Relaxed structures from a DFT study of an interstitial O2 molecule in amorphous Ga-Zn oxide (Ga:Zn = 2:1)

They can include metastable forms and reference structures, such as a clean host or a free molecule. Learned potentials proposed many of the starting structures, and made any amorphous part.

A periodic cell (Ga48O98Zn24, net moment 2 μB), relaxed in r2SCAN:
170
Lattice="12.835 0 0 0 12.835 0 0 0 12.835" pbc="T T T"
O 1.174 0.002 0.022
Ga 5.012 2.203 0.048
Ga 9.181 8.028 0.069
O 1.44 9.992 0.239
Ga 10.947 3.205 0.283
O 9.27 3.726 0.392
O 3.772 8.27 0.405
O 6.75 2.546 0.507
O 9.028 0.334 0.623
O 9.401 9.851 0.641
O 11.611 12.127 0.556
O 3.017 5.451 0.677
Ga 1.924 1.463 0.759
O 10.867 7.244 0.84
O 5.68 5.969 0.873
Ga 3.284 9.971 0.871
O 0.731 7.044 1.024
Ga 0.3 11.194 1.136
O 3.653 1.767 1.194
Ga 7.604 1.172 1.516
Ga 4.116 6.849 1.504
O 8.555 7.044 1.553
O 6.238 12.819 1.604
O 12.065 9.795 1.91
Zn 10.659 0.402 1.983
O 11.153 2.496 2.001
Zn 1.637 5.557 1.979
Ga 6.903 6.623 2.075
Ga 0.11 8.225 2.281
Ga 10.273 10.035 2.279
O 1.108 1.702 2.46
Ga 10.167 6.922 2.604
O 5.568 7.84 2.583
O 3.683 10.577 2.583
O 0.08 4.763 2.682
O 1.096 11.651 2.78
O 8.186 2.187 2.907
Ga 12.694 2.99 2.933
O 5.025 3.848 2.871
O 9.87 11.679 2.949
Zn 5.07 12.05 2.952
Zn 3.77 2.342 3.06
Zn 9.637 3.434 3.088
O 3.186 6.345 3.109
O 1.591 8.68 3.293
Zn 6.81 3.508 3.37
O 9.633 8.679 3.365
O 10.261 5.267 3.534
O 7.298 5.46 3.465
O 11.882 7.296 3.453
Ga 0.6 0.325 3.694
Ga 2.183 10.375 3.683
O 11.619 0.603 3.892
O 4.52 0.807 3.899
Ga 4.112 4.954 3.986
Ga 5.693 9.027 3.961
O 6.189 10.801 4.019
O 2.767 3.656 4.168
Ga 12.158 5.68 4.301
Zn 2.092 7.305 4.548
Ga 10.206 12.042 4.732
O 12.636 3.105 4.791
O 7.116 8.082 4.868
Ga 8.761 8.963 4.963
Ga 6.812 6.215 5.065
O 6.683 2.812 5.22
O 9.679 3.107 5.158
O 1.025 5.686 5.155
O 4.368 9.024 5.213
O 1.375 0.576 5.309
Ga 5.46 1.397 5.346
Ga 1.405 3.84 5.349
O 5.018 5.885 5.322
O 8.718 10.795 5.322
Zn 9.681 5.001 5.53
O 2.187 10.636 5.453
Zn 11.259 1.904 5.576
Ga 7 11.372 5.595
O 11.524 11.294 5.737
O 9.543 0.614 5.831
Ga 8.253 2.047 5.854
O 6.867 0.341 5.99
O 11.33 5.812 6.043
Ga 2.906 0.697 6.329
O 7.997 5.558 6.298
Ga 3.983 10.53 6.266
O 4.293 12.343 6.324
O 4.094 2.139 6.385
O 2.516 7.37 6.431
Zn 4.435 7.494 6.418
O 9.605 8.429 6.457
O 12.634 8.578 6.632
Zn 0.181 12.327 6.555
Zn 11.072 9.726 6.743
Zn 1.511 9.316 6.912
O 6.031 10.599 7.041
O 1.868 3.93 7.115
O 11.923 1.017 7.264
Ga 1.965 5.812 7.312
Ga 12.016 6.998 7.281
Zn 10.016 0.007 7.615
O 8.125 2.877 7.674
Zn 9.034 7.329 7.847
O 3.107 10.088 7.846
Ga 7.496 4.663 7.872
Zn 5.794 12.459 7.864
O 2.003 0.529 7.954
Zn 4.752 2.999 7.983
O 5.56 7.505 7.952
O 0.548 11.063 8.041
O 5.712 4.614 8.311
O 0.515 6.284 8.374
Zn 6.054 9.283 8.485
O 10.467 11 8.464
Zn 1.882 2.514 8.551
O 10.85 7.571 8.606
O 8.025 12.564 8.566
O 10.704 4.369 8.662
Ga 2.343 11.617 8.676
O 5.977 1.454 8.759
O 3.045 6.018 8.823
O 8.212 6.027 8.901
Ga 7.873 1.581 9.038
Ga 4.866 6.136 8.974
Ga 11.895 1.424 9.06
O 10.072 1.321 9.187
O 4.227 12.227 9.293
Ga 12.113 11.07 9.367
O 3.536 2.544 9.493
O 7.802 9.669 9.53
Ga 8.847 11.172 9.485
O 0.217 2.719 9.624
O 10.59 4.483 9.857
Ga 4.543 1.103 9.956
Ga 1.47 6.526 10.006
O 12.348 12.737 10.19
Ga 11.344 7.958 10.295
O 5.216 9.375 10.392
O 2.058 11.008 10.42
O 12.303 9.619 10.531
Zn 8.191 6.563 10.725
O 2.2 8.101 10.669
Zn 4.018 10.924 10.727
O 8.122 2.017 10.832
O 4.948 6.416 10.797
O 1.658 4.893 10.884
O 12.627 6.884 11.041
Zn 9.731 0.957 11.127
O 9.633 11.811 11.051
Ga 0.348 3.596 11.222
O 9.826 7.603 11.208
Ga 6.896 9.45 11.187
Ga 1.253 9.573 11.219
Zn 4.046 8.043 11.316
O 7.346 4.899 11.418
O 5.069 0.847 11.669
O 11.44 1.866 11.906
O 4.607 3.766 11.944
Ga 12.394 0.26 12.009
Ga 5.691 5.302 12.022
O 7.438 7.934 12.02
Ga 7.933 3.32 12.1
Ga 2.861 4.298 12.148
O 7.167 11.021 12.102
O 1.613 2.883 12.447
O 12.09 4.506 12.454
O 4.162 11.069 12.604
Ga 8.866 11.452 12.694
Zn 5.709 12.13 12.74
Ga 12.237 6.389 12.778

A periodic cell (Ga48O98Zn24, net moment 2 μB), relaxed in HSE06:
170
Lattice="12.835 0 0 0 12.835 0 0 0 12.835" pbc="T T T"
O 1.179 0.016 0.021
Ga 5.01 2.203 0.043
Ga 9.18 8.036 0.064
O 1.438 10.003 0.231
Ga 10.952 3.2 0.277
O 9.279 3.716 0.366
O 3.769 8.278 0.415
O 6.751 2.533 0.486
O 9.403 9.854 0.642
O 11.626 12.132 0.558
O 9.018 0.318 0.653
O 3.015 5.464 0.681
Ga 1.926 1.47 0.761
O 10.851 7.224 0.833
O 5.679 5.983 0.873
Ga 3.281 9.98 0.864
O 0.71 7.039 1.024
Ga 0.294 11.187 1.137
O 3.65 1.785 1.191
Ga 7.596 1.173 1.516
Ga 4.117 6.857 1.507
O 8.547 7.064 1.554
O 6.227 12.829 1.605
O 12.056 9.786 1.895
Zn 10.658 0.39 1.985
O 11.161 2.506 1.997
Zn 1.634 5.572 1.985
Ga 6.901 6.633 2.073
Ga 0.101 8.224 2.277
Ga 10.27 10.029 2.279
O 1.107 1.7 2.459
Ga 10.157 6.921 2.595
O 5.571 7.846 2.586
O 3.658 10.591 2.572
O 0.083 4.755 2.687
O 1.073 11.644 2.782
O 8.18 2.206 2.888
Ga 12.697 2.987 2.936
O 5.028 3.855 2.879
O 9.886 11.666 2.962
Zn 5.068 12.053 2.958
Zn 3.778 2.351 3.061
Zn 9.651 3.424 3.087
O 3.194 6.349 3.11
O 1.573 8.676 3.293
Zn 6.811 3.518 3.377
O 11.867 7.299 3.438
O 9.631 8.678 3.367
O 10.259 5.272 3.532
O 7.3 5.471 3.458
Ga 0.595 0.327 3.69
Ga 2.167 10.37 3.67
O 11.62 0.606 3.889
O 4.523 0.815 3.903
Ga 4.117 4.962 3.986
Ga 5.7 9.022 3.969
O 6.178 10.796 4.025
O 2.78 3.668 4.185
Ga 12.146 5.692 4.287
Zn 2.087 7.301 4.548
Ga 10.19 12.038 4.742
O 12.661 3.086 4.789
O 7.125 8.079 4.865
Ga 8.763 8.966 4.962
O 1.004 5.696 5.129
Ga 6.824 6.216 5.058
O 6.696 2.793 5.216
O 9.688 3.102 5.159
O 4.386 9.017 5.224
O 1.383 0.536 5.3
Ga 5.466 1.395 5.346
Ga 1.402 3.87 5.341
O 5.034 5.885 5.313
O 8.7 10.793 5.312
O 2.192 10.603 5.438
Zn 9.689 4.996 5.527
Zn 11.268 1.898 5.573
Ga 6.986 11.366 5.6
O 11.507 11.297 5.742
O 9.533 0.614 5.832
Ga 8.262 2.054 5.861
O 6.851 0.329 5.999
O 11.331 5.823 6.038
Ga 2.906 0.688 6.321
O 7.998 5.548 6.29
Ga 3.971 10.518 6.261
O 4.278 12.324 6.31
O 4.103 2.118 6.394
O 2.526 7.341 6.429
Zn 4.444 7.481 6.418
O 9.598 8.442 6.46
O 12.634 8.573 6.644
Zn 0.169 12.327 6.554
Zn 11.074 9.722 6.744
Zn 1.507 9.319 6.91
O 6.028 10.602 7.049
O 1.873 3.947 7.105
O 11.926 1.018 7.268
Ga 1.985 5.81 7.34
Ga 12.029 6.991 7.282
Zn 10.013 0.021 7.627
O 8.114 2.876 7.677
O 3.098 10.095 7.841
Zn 5.756 12.463 7.844
O 2.007 0.529 7.943
Ga 7.497 4.668 7.87
Zn 9.053 7.33 7.855
Zn 4.763 2.993 7.99
O 5.552 7.505 7.965
O 0.543 11.07 8.043
O 5.716 4.618 8.306
O 0.529 6.29 8.38
Zn 1.889 2.516 8.543
Zn 6.052 9.284 8.494
O 10.47 11.006 8.48
O 10.726 4.358 8.639
O 10.865 7.562 8.606
O 8.058 12.58 8.571
Ga 2.336 11.62 8.671
O 5.972 1.439 8.765
O 3.053 6.019 8.844
O 8.216 6.024 8.897
Ga 7.859 1.58 9.036
Ga 4.873 6.134 8.985
Ga 11.912 1.419 9.063
O 10.097 1.343 9.185
O 4.212 12.232 9.291
Ga 12.116 11.071 9.371
O 3.541 2.537 9.487
O 7.796 9.693 9.54
Ga 8.852 11.182 9.491
O 0.232 2.71 9.636
O 10.594 4.472 9.816
Ga 4.537 1.097 9.957
Ga 1.469 6.529 10.019
O 12.347 12.732 10.198
Ga 11.347 7.955 10.295
O 5.217 9.376 10.402
O 2.051 11.001 10.408
O 12.307 9.614 10.524
Zn 8.2 6.551 10.73
O 2.196 8.1 10.681
Zn 4.008 10.92 10.717
O 8.127 2.021 10.819
O 4.957 6.412 10.803
O 1.662 4.898 10.895
O 12.624 6.884 11.045
Zn 9.742 0.964 11.102
O 9.617 11.822 11.061
Ga 0.361 3.599 11.224
O 9.832 7.607 11.208
Ga 6.896 9.458 11.191
Ga 1.251 9.573 11.216
Zn 4.049 8.036 11.325
O 7.341 4.895 11.43
O 5.057 0.85 11.668
O 11.441 1.855 11.913
Ga 12.404 0.262 12.012
O 4.6 3.773 11.959
Ga 5.69 5.301 12.031
O 7.451 7.943 12.008
Ga 7.934 3.314 12.092
O 7.164 11.016 12.119
Ga 2.858 4.307 12.164
O 12.089 4.5 12.444
O 1.614 2.895 12.457
O 4.161 11.065 12.594
Ga 8.858 11.455 12.701
Zn 5.703 12.13 12.744
Ga 12.225 6.382 12.774

A periodic cell (Ga48O98Zn24, charge -1, net moment 1 μB), relaxed in r2SCAN:
170
Lattice="12.835 0 0 0 12.835 0 0 0 12.835" pbc="T T T"
O 1.161 0.04 0.003
Ga 4.982 2.213 0.022
Ga 9.177 8.023 0.079
O 1.428 10.017 0.237
Ga 10.931 3.247 0.275
O 9.244 3.752 0.397
O 3.772 8.281 0.396
O 6.728 2.543 0.476
O 11.613 12.176 0.544
O 8.991 0.306 0.635
O 2.995 5.48 0.638
Ga 1.883 1.53 0.721
O 9.383 9.846 0.655
O 5.67 5.96 0.861
O 10.87 7.294 0.87
Ga 3.27 9.98 0.858
O 0.732 7.092 1.039
Ga 0.296 11.244 1.117
O 3.623 1.787 1.172
Ga 7.576 1.178 1.5
Ga 4.108 6.849 1.486
O 8.553 7.035 1.564
O 6.209 12.826 1.597
O 12.067 9.835 1.922
Zn 10.649 0.415 1.958
O 11.133 2.515 1.998
Zn 1.625 5.579 1.951
Ga 6.895 6.607 2.068
Ga 0.101 8.259 2.298
Ga 10.271 10.042 2.276
O 1.087 1.73 2.446
Ga 10.168 6.938 2.62
O 5.567 7.833 2.571
O 3.675 10.585 2.569
O 0.087 4.801 2.7
O 1.093 11.678 2.774
O 8.17 2.196 2.882
Ga 12.681 3.027 2.907
O 5.012 3.846 2.862
Zn 5.06 12.046 2.95
Zn 3.756 2.339 3.045
O 9.88 11.684 2.954
Zn 9.617 3.454 3.069
O 3.181 6.346 3.095
O 1.586 8.702 3.309
Zn 6.795 3.503 3.369
O 9.632 8.69 3.372
O 10.262 5.284 3.539
O 7.285 5.452 3.466
O 11.885 7.318 3.475
Ga 0.593 0.355 3.685
Ga 2.182 10.4 3.677
O 11.609 0.6 3.895
O 4.505 0.805 3.894
Ga 4.1 4.953 3.979
Ga 5.694 9.014 3.955
O 6.188 10.79 4.002
O 2.76 3.653 4.17
Ga 12.168 5.695 4.314
Zn 2.1 7.311 4.543
Ga 10.21 12.079 4.723
O 12.622 3.132 4.767
O 7.117 8.071 4.862
Ga 8.758 8.965 4.972
O 9.66 3.125 5.129
Ga 6.81 6.202 5.074
O 6.681 2.804 5.212
O 1.036 5.685 5.174
O 4.354 9.013 5.19
O 1.383 0.625 5.289
Ga 5.47 1.38 5.34
O 5.01 5.883 5.313
O 8.718 10.797 5.313
Ga 1.398 3.828 5.356
O 2.201 10.668 5.445
Zn 9.688 5.008 5.54
Zn 11.241 1.953 5.561
Ga 6.994 11.363 5.583
O 9.534 0.634 5.829
Ga 8.254 2.052 5.861
O 11.441 11.45 5.932
O 6.879 0.33 5.968
O 11.333 5.827 6.054
Ga 2.942 0.675 6.276
O 7.999 5.554 6.303
Ga 4.002 10.52 6.265
O 4.332 12.33 6.301
O 4.103 2.134 6.365
O 2.511 7.38 6.426
Zn 4.427 7.495 6.416
O 9.6 8.437 6.469
O 12.614 8.605 6.581
Zn 0.232 12.478 6.677
Zn 11.061 9.751 6.803
Zn 1.487 9.346 6.884
O 6.019 10.546 7.004
O 1.841 3.917 7.128
O 11.929 1.184 7.275
Ga 1.96 5.808 7.3
Ga 12.017 7.03 7.279
Zn 10.231 12.726 7.503
O 8.143 2.858 7.658
O 3.091 10.08 7.829
O 2.005 0.468 7.877
Ga 7.543 4.64 7.892
Zn 9.056 7.331 7.872
O 5.571 7.491 7.933
Zn 5.851 12.417 7.905
Zn 4.793 2.992 7.959
O 0.512 11.072 8.072
O 5.745 4.615 8.299
O 0.527 6.338 8.361
Zn 6.082 9.258 8.475
O 10.437 10.941 8.491
Zn 1.892 2.44 8.551
O 10.871 7.641 8.604
O 7.819 12.459 8.631
O 6.004 1.488 8.742
Ga 2.333 11.597 8.67
O 3.054 6.027 8.801
O 8.269 6 8.912
Ga 7.928 1.515 9.009
Ga 11.717 1.722 9.044
Ga 4.875 6.122 8.958
O 9.945 1.101 9.094
O 10.928 3.641 9.088
O 4.24 12.221 9.273
O 3.567 2.528 9.445
Ga 12.078 11.108 9.417
O 7.805 9.603 9.531
Ga 8.804 11.151 9.463
O 0.413 2.418 9.787
Ga 4.58 1.103 9.925
O 11.419 4.425 10.027
Ga 1.47 6.557 9.995
O 12.196 12.766 10.195
Ga 11.348 7.956 10.312
O 5.211 9.368 10.38
O 2.061 11.02 10.42
O 12.295 9.63 10.553
Zn 8.219 6.518 10.742
O 2.206 8.128 10.652
Zn 4.026 10.926 10.711
O 8.166 2.011 10.812
O 1.628 4.914 10.834
O 4.956 6.421 10.78
Zn 9.731 0.886 11.111
Ga 0.211 3.707 11.094
O 12.65 6.927 11.077
O 9.565 11.757 11.054
O 9.835 7.58 11.228
Ga 6.888 9.414 11.185
Ga 1.242 9.588 11.217
Zn 4.043 8.04 11.305
O 7.317 4.875 11.403
O 5.068 0.848 11.653
O 11.345 1.886 11.898
O 4.549 3.773 11.93
Ga 12.392 0.323 11.967
Ga 5.662 5.283 12.008
O 7.441 7.907 12.026
Ga 7.939 3.303 12.077
Ga 2.784 4.295 12.13
O 7.119 10.971 12.136
O 1.52 2.948 12.448
O 12.132 4.545 12.591
O 4.138 11.079 12.589
Ga 8.816 11.432 12.701
Zn 5.687 12.135 12.731
Ga 12.232 6.414 12.807

A periodic cell (Ga48O98Zn24, charge -1, net moment 1 μB), relaxed in HSE06:
170
Lattice="12.835 0 0 0 12.835 0 0 0 12.835" pbc="T T T"
O 1.165 0.052 0.005
Ga 4.978 2.213 0.015
Ga 9.175 8.029 0.074
O 1.427 10.028 0.229
Ga 10.934 3.242 0.273
O 9.251 3.744 0.379
O 3.769 8.286 0.407
O 6.727 2.528 0.455
O 11.627 12.182 0.546
O 2.991 5.489 0.64
O 8.981 0.29 0.663
Ga 1.884 1.537 0.722
O 9.384 9.848 0.654
O 5.668 5.969 0.862
O 10.854 7.275 0.861
Ga 3.266 9.986 0.851
O 0.711 7.087 1.04
Ga 0.291 11.239 1.118
O 3.619 1.806 1.169
Ga 7.568 1.179 1.499
Ga 4.108 6.852 1.488
O 8.544 7.052 1.564
O 6.202 12.831 1.598
O 12.06 9.825 1.905
Zn 10.647 0.404 1.961
O 11.14 2.521 1.997
Zn 1.621 5.593 1.957
Ga 6.893 6.612 2.067
Ga 0.093 8.258 2.294
Ga 10.269 10.034 2.275
O 1.085 1.726 2.445
Ga 10.157 6.938 2.611
O 5.57 7.835 2.575
O 3.649 10.599 2.558
O 0.083 4.792 2.694
O 1.069 11.67 2.778
O 8.163 2.213 2.863
Ga 12.684 3.024 2.909
O 5.014 3.852 2.87
Zn 3.764 2.346 3.048
O 9.899 11.67 2.966
Zn 5.057 12.045 2.953
Zn 9.627 3.448 3.068
O 3.188 6.348 3.094
O 1.568 8.698 3.312
Zn 6.793 3.507 3.38
O 9.629 8.688 3.372
O 10.259 5.29 3.538
O 7.288 5.458 3.459
O 11.869 7.322 3.458
Ga 0.588 0.356 3.683
Ga 2.167 10.395 3.666
O 11.609 0.601 3.897
O 4.513 0.811 3.896
Ga 4.104 4.959 3.979
Ga 5.7 9.005 3.962
O 6.179 10.78 4.004
O 2.772 3.664 4.188
Ga 12.151 5.707 4.296
Zn 2.091 7.304 4.543
Ga 10.193 12.074 4.732
O 12.647 3.114 4.764
O 7.127 8.067 4.858
Ga 8.761 8.966 4.971
O 9.668 3.121 5.129
O 1.009 5.697 5.137
Ga 6.823 6.201 5.066
O 6.691 2.776 5.209
O 4.372 9.007 5.203
O 1.39 0.584 5.283
Ga 5.473 1.365 5.346
Ga 1.395 3.863 5.348
O 5.029 5.881 5.303
O 8.701 10.794 5.3
O 2.207 10.637 5.433
Zn 11.248 1.945 5.55
Zn 9.699 5.002 5.544
Ga 6.979 11.352 5.585
O 9.52 0.633 5.826
Ga 8.263 2.06 5.869
O 11.418 11.455 5.943
O 6.863 0.309 5.985
O 11.335 5.839 6.05
Ga 2.943 0.666 6.271
O 8.001 5.543 6.297
Ga 3.996 10.512 6.263
O 4.321 12.316 6.284
O 4.111 2.115 6.374
O 2.525 7.338 6.422
Zn 4.438 7.48 6.413
O 9.593 8.449 6.472
O 12.616 8.604 6.593
Zn 0.225 12.48 6.677
Zn 11.061 9.748 6.81
Zn 1.481 9.358 6.881
O 6.015 10.546 7.011
O 1.844 3.936 7.118
O 11.927 1.186 7.27
Ga 1.985 5.804 7.338
Ga 12.032 7.024 7.279
Zn 10.226 12.73 7.504
O 8.137 2.861 7.661
O 3.082 10.087 7.824
O 2.01 0.468 7.871
Ga 7.542 4.646 7.89
Zn 9.077 7.329 7.878
O 5.564 7.49 7.946
Zn 5.86 12.422 7.897
Zn 4.804 2.985 7.967
O 0.507 11.083 8.075
O 5.747 4.62 8.297
O 0.543 6.348 8.368
Zn 6.079 9.258 8.484
O 10.437 10.948 8.506
Zn 1.895 2.438 8.553
O 10.887 7.634 8.604
O 7.837 12.472 8.635
Ga 2.331 11.601 8.665
O 6.007 1.484 8.754
O 3.064 6.029 8.831
O 8.271 5.999 8.908
Ga 7.928 1.519 9.012
Ga 11.719 1.734 9.03
Ga 4.884 6.122 8.972
O 9.957 1.117 9.089
O 10.961 3.666 9.058
O 4.239 12.224 9.268
O 3.57 2.518 9.441
Ga 12.08 11.113 9.421
O 7.797 9.624 9.541
Ga 8.805 11.16 9.471
O 0.406 2.423 9.785
Ga 4.58 1.096 9.924
O 11.437 4.428 9.994
Ga 1.466 6.562 10.012
O 12.192 12.763 10.205
Ga 11.35 7.958 10.312
O 5.212 9.366 10.39
O 2.059 11.015 10.408
O 12.3 9.629 10.544
Zn 8.23 6.506 10.745
O 2.202 8.129 10.667
Zn 4.021 10.923 10.7
O 8.178 2.016 10.805
O 1.625 4.918 10.845
O 4.966 6.418 10.789
Zn 9.745 0.889 11.093
Ga 0.214 3.709 11.094
O 12.647 6.934 11.083
O 9.549 11.766 11.064
O 9.84 7.585 11.226
Ga 6.887 9.421 11.189
Ga 1.241 9.592 11.213
Zn 4.045 8.033 11.314
O 7.314 4.872 11.416
O 5.053 0.849 11.652
O 11.349 1.88 11.905
O 4.541 3.78 11.942
Ga 12.401 0.326 11.97
Ga 5.661 5.28 12.017
O 7.453 7.915 12.015
Ga 7.941 3.298 12.073
Ga 2.779 4.301 12.141
O 7.117 10.967 12.149
O 1.519 2.954 12.452
O 12.122 4.542 12.574
O 4.14 11.071 12.579
Ga 8.808 11.433 12.708
Zn 5.681 12.134 12.734
Ga 12.221 6.409 12.803

A periodic cell (Ga48O98Zn24, charge -2), relaxed in r2SCAN:
170
Lattice="12.835 0 0 0 12.835 0 0 0 12.835" pbc="T T T"
Ga 4.918 2.229 0.026
Ga 12.211 6.397 0.01
O 1.109 0.012 0.05
Ga 10.812 3.381 0.146
Ga 9.041 7.995 0.057
O 1.396 10.001 0.246
O 3.704 8.228 0.394
O 6.648 2.473 0.56
O 2.925 5.411 0.641
O 9.356 9.844 0.63
O 11.559 12.117 0.566
O 8.936 0.3 0.651
Ga 1.821 1.538 0.715
O 9.105 3.602 0.732
O 5.617 5.919 0.856
O 10.823 7.287 0.857
Ga 3.239 9.936 0.863
O 0.704 7.097 1.075
Ga 0.261 11.222 1.143
O 3.563 1.789 1.177
Ga 4.044 6.785 1.469
Ga 7.509 1.1 1.571
O 8.523 6.962 1.564
O 6.18 12.707 1.616
Zn 10.606 0.453 1.943
O 11.103 2.504 1.943
Zn 1.553 5.531 1.937
Ga 6.846 6.598 2.04
O 12.032 9.82 1.952
Ga 0.054 8.245 2.333
Ga 10.224 10.043 2.257
O 1.051 1.747 2.456
Ga 10.129 6.917 2.605
O 5.509 7.799 2.579
O 3.626 10.546 2.578
O 0.071 4.786 2.803
O 1.064 11.673 2.792
Ga 12.58 3.012 2.911
Zn 9.509 3.437 2.868
O 4.96 3.815 2.876
O 9.843 11.688 2.944
O 8.077 2.079 2.994
Zn 5.001 12.005 2.963
Zn 3.685 2.321 3.05
O 3.128 6.313 3.094
O 1.536 8.687 3.347
Zn 6.742 3.465 3.388
O 7.212 5.421 3.442
O 9.581 8.679 3.353
O 10.21 5.254 3.515
O 11.828 7.306 3.5
Ga 0.559 0.364 3.687
Ga 2.132 10.386 3.692
O 11.577 0.595 3.901
O 4.461 0.785 3.885
Ga 4.055 4.932 3.985
Ga 5.661 8.985 3.953
O 6.148 10.762 4.015
O 2.721 3.636 4.197
Ga 12.114 5.689 4.346
Zn 2.068 7.279 4.548
Ga 10.206 12.045 4.717
O 12.585 3.079 4.793
O 7.089 8.046 4.853
Ga 6.761 6.181 5.047
Ga 8.737 8.931 4.973
O 9.611 3.075 5.099
O 0.983 5.685 5.236
O 4.348 9.001 5.219
O 1.339 0.577 5.308
Ga 5.417 1.357 5.336
O 6.612 2.798 5.253
O 4.962 5.87 5.317
O 8.694 10.764 5.313
Ga 1.342 3.818 5.357
Zn 9.627 4.955 5.468
O 2.173 10.637 5.462
Zn 11.187 1.913 5.571
Ga 6.975 11.334 5.581
O 9.504 0.581 5.832
Ga 8.21 2.006 5.808
O 11.484 11.316 5.793
O 6.842 0.307 5.946
O 11.256 5.807 6.07
Ga 2.888 0.647 6.305
O 7.952 5.528 6.266
Ga 3.968 10.503 6.279
O 4.293 12.312 6.304
O 4.062 2.099 6.384
O 2.486 7.384 6.431
Zn 4.403 7.478 6.435
O 9.545 8.413 6.499
O 12.573 8.572 6.626
Zn 0.136 12.392 6.626
Zn 11.016 9.733 6.79
Zn 1.457 9.31 6.892
O 6.013 10.561 7.04
O 1.839 3.913 7.116
O 11.839 1.065 7.304
Ga 1.928 5.801 7.296
Ga 11.967 6.995 7.306
O 8.114 2.799 7.646
Zn 10.011 12.813 7.61
Ga 7.528 4.579 7.833
O 3.06 10.065 7.844
O 1.979 0.464 7.915
Zn 9.031 7.263 7.888
O 5.584 7.467 7.929
Zn 5.832 12.423 7.888
Zn 4.78 2.97 7.955
O 0.484 11.053 8.073
O 5.738 4.589 8.295
O 0.496 6.312 8.37
Zn 1.892 2.465 8.54
Zn 6.082 9.239 8.493
O 10.415 10.982 8.48
O 10.834 7.603 8.648
O 7.948 12.51 8.574
Ga 2.296 11.585 8.678
O 5.983 1.435 8.763
O 3.04 6.025 8.789
O 8.399 5.81 8.874
Ga 4.865 6.102 8.952
Ga 7.896 1.548 9.071
Ga 11.779 1.553 9.11
O 9.962 1.268 9.198
O 4.216 12.203 9.28
O 3.56 2.528 9.446
Ga 12.049 11.099 9.41
Ga 8.793 11.153 9.513
O 7.785 9.624 9.555
O 0.346 2.543 9.655
Ga 4.536 1.082 9.938
Ga 1.427 6.548 10.002
O 12.243 12.759 10.212
O 11.236 4.055 10.253
Ga 11.285 7.955 10.361
O 5.189 9.348 10.366
O 2.029 11 10.428
O 12.247 9.628 10.565
Zn 8.966 5.75 10.702
O 2.172 8.114 10.658
Zn 3.998 10.893 10.705
O 1.575 4.908 10.825
O 4.933 6.399 10.769
O 8.024 1.928 10.911
Ga 0.101 3.745 11.093
O 12.598 6.924 11.105
O 9.607 11.786 11.061
Zn 9.689 0.947 11.185
O 10.161 4.247 11.246
O 9.735 7.505 11.216
Ga 6.859 9.418 11.216
Ga 1.205 9.571 11.23
Zn 4.032 8.022 11.304
O 7.381 4.812 11.496
O 4.965 0.841 11.678
O 4.552 3.793 11.919
Ga 12.333 0.294 12.026
O 11.303 1.828 11.994
Ga 5.715 5.305 11.978
O 7.116 11.088 11.994
Ga 2.757 4.26 12.085
Ga 7.917 3.227 12.215
O 1.527 2.866 12.325
O 7.286 8.069 12.285
O 4.144 11.002 12.588
Ga 8.794 11.438 12.687
Zn 5.652 12.131 12.713
O 12.279 4.525 12.81
